Relaxed crystal structures

La2Ru5Ga2 (R-3m), relaxed in r2SCAN:
{"group": "R-3m", "cell": {"a": 5.497, "c": 37.223}, "sites": [["La", "6c", 0, 0, 0.0512], ["La", "6c", 0, 0, 0.1478], ["Ru", "3b", 0, 0, 0.5], ["Ga", "6c", 0, 0, 0.2789], ["Ga", "6c", 0, 0, 0.3887], ["Ru", "9e", 0.5, 0, 0], ["Ru", "18h", 0.5017, 0.4983, 0.109]]}

La2Ir5Ga2 (R-3m), relaxed in r2SCAN:
{"group": "R-3m", "cell": {"a": 5.577, "c": 36.324}, "sites": [["La", "6c", 0, 0, 0.0496], ["La", "6c", 0, 0, 0.1473], ["Ir", "3b", 0, 0, 0.5], ["Ga", "6c", 0, 0, 0.2798], ["Ga", "6c", 0, 0, 0.388], ["Ir", "9e", 0.5, 0, 0], ["Ir", "18h", 0.5016, 0.4984, 0.1086]]}

La2Co5Ga2 (R-3m), relaxed in r2SCAN:
{"group": "R-3m", "cell": {"a": 5.319, "c": 35.384}, "sites": [["La", "6c", 0, 0, 0.0501], ["La", "6c", 0, 0, 0.1467], ["Co", "3b", 0, 0, 0.5], ["Ga", "6c", 0, 0, 0.2767], ["Ga", "6c", 0, 0, 0.3874], ["Co", "9e", 0.5, 0, 0], ["Co", "18h", 0.4954, 0.5046, 0.1102]]}

Sr2Ir5Ga2 (R-3m), relaxed in r2SCAN:
{"group": "R-3m", "cell": {"a": 5.568, "c": 36.385}, "sites": [["Sr", "6c", 0, 0, 0.0513], ["Sr", "6c", 0, 0, 0.148], ["Ir", "3b", 0, 0, 0.5], ["Ga", "6c", 0, 0, 0.2796], ["Ga", "6c", 0, 0, 0.3887], ["Ir", "9e", 0.5, 0, 0], ["Ir", "18h", 0.5023, 0.4977, 0.1086]]}

Ca2Ir5Ga2 (R-3m), relaxed in r2SCAN:
{"group": "R-3m", "cell": {"a": 5.471, "c": 36.128}, "sites": [["Ca", "6c", 0, 0, 0.0503], ["Ca", "6c", 0, 0, 0.1477], ["Ir", "3b", 0, 0, 0.5], ["Ga", "6c", 0, 0, 0.2792], ["Ga", "6c", 0, 0, 0.3893], ["Ir", "9e", 0.5, 0, 0], ["Ir", "18h", 0.5036, 0.4964, 0.1098]]}

Ba2Ir5Ga2 (R-3m), relaxed in r2SCAN:
{"group": "R-3m", "cell": {"a": 5.692, "c": 36.449}, "sites": [["Ba", "6c", 0, 0, 0.0513], ["Ba", "6c", 0, 0, 0.1475], ["Ir", "3b", 0, 0, 0.5], ["Ga", "6c", 0, 0, 0.2797], ["Ga", "6c", 0, 0, 0.3883], ["Ir", "9e", 0.5, 0, 0], ["Ir", "18h", 0.5007, 0.4993, 0.1076]]}

Hf2Ru5Ga2 (Cmcm), relaxed in r2SCAN:
{"group": "Cmcm", "cell": {"a": 4.368, "b": 28.27, "c": 4.374}, "sites": [["Ru", "4c", 0, 0.0262, 0.25], ["Ru", "4c", 0, 0.1381, 0.25], ["Ru", "4c", 0, 0.2499, 0.25], ["Ru", "4c", 0, 0.3616, 0.25], ["Ru", "4c", 0, 0.4723, 0.25], ["Hf", "4c", 0, 0.586, 0.25], ["Ga", "4c", 0, 0.6954, 0.25], ["Hf", "4c", 0, 0.8049, 0.25], ["Ga", "4c", 0, 0.9147, 0.25]]}

Ta2Os5Ga2 (Cmcm), relaxed in r2SCAN:
{"group": "Cmcm", "cell": {"a": 4.342, "b": 28.352, "c": 4.346}, "sites": [["Os", "4c", 0, 0.029, 0.25], ["Os", "4c", 0, 0.1398, 0.25], ["Os", "4c", 0, 0.2498, 0.25], ["Os", "4c", 0, 0.3595, 0.25], ["Os", "4c", 0, 0.4675, 0.25], ["Ta", "4c", 0, 0.584, 0.25], ["Ga", "4c", 0, 0.6949, 0.25], ["Ta", "4c", 0, 0.8053, 0.25], ["Ga", "4c", 0, 0.9149, 0.25]]}

Zr2Ru5Ga2 (Cmcm), relaxed in r2SCAN:
{"group": "Cmcm", "cell": {"a": 4.386, "b": 28.376, "c": 4.392}, "sites": [["Ru", "4c", 0, 0.0256, 0.25], ["Ru", "4c", 0, 0.1379, 0.25], ["Ru", "4c", 0, 0.2499, 0.25], ["Ru", "4c", 0, 0.3618, 0.25], ["Ru", "4c", 0, 0.4726, 0.25], ["Zr", "4c", 0, 0.5859, 0.25], ["Ga", "4c", 0, 0.6954, 0.25], ["Zr", "4c", 0, 0.8049, 0.25], ["Ga", "4c", 0, 0.9149, 0.25]]}

Hf2Ru5Ga2 (P-3m1), relaxed in r2SCAN:
{"group": "P-3m1", "cell": {"a": 4.397, "c": 16.189}, "sites": [["Ru", "1a", 0, 0, 0], ["Ru", "2d", "1/3", "2/3", 0.0542], ["Hf", "2d", "1/3", "2/3", 0.8836], ["Ru", "2c", 0, 0, 0.1667], ["Ga", "2d", "1/3", "2/3", 0.2282], ["Ru", "2d", "1/3", "2/3", 0.7203], ["Hf", "2c", 0, 0, 0.3373], ["Ru", "2d", "1/3", "2/3", 0.3971], ["Ga", "2d", "1/3", "2/3", 0.5574], ["Ru", "1b", 0, 0, 0.5]]}

Hf2Ru5Ga2 (P3m1), relaxed in r2SCAN:
{"group": "P3m1", "cell": {"a": 4.368, "c": 8.18}, "sites": [["Ru", "1a", 0, 0, 0], ["Hf", "1b", "1/3", "2/3", 0.1129], ["Ru", "1c", "2/3", "1/3", 0.2324], ["Ga", "1a", 0, 0, 0.3257], ["Ru", "1b", "1/3", "2/3", 0.4455], ["Ru", "1c", "2/3", "1/3", 0.5551], ["Hf", "1a", 0, 0, 0.6753], ["Ru", "1b", "1/3", "2/3", 0.7768], ["Ga", "1c", "2/3", "1/3", 0.8964]]}

Ru2HfGa (R-3m), relaxed in r2SCAN:
{"group": "R-3m", "cell": {"a": 4.427, "c": 21.463}, "sites": [["Ru", "3a", 0, 0, 0], ["Ga", "6c", 0, 0, 0.1234], ["Ru", "6c", 0, 0, 0.245], ["Hf", "6c", 0, 0, 0.3792], ["Ru", "3b", 0, 0, 0.5]]}
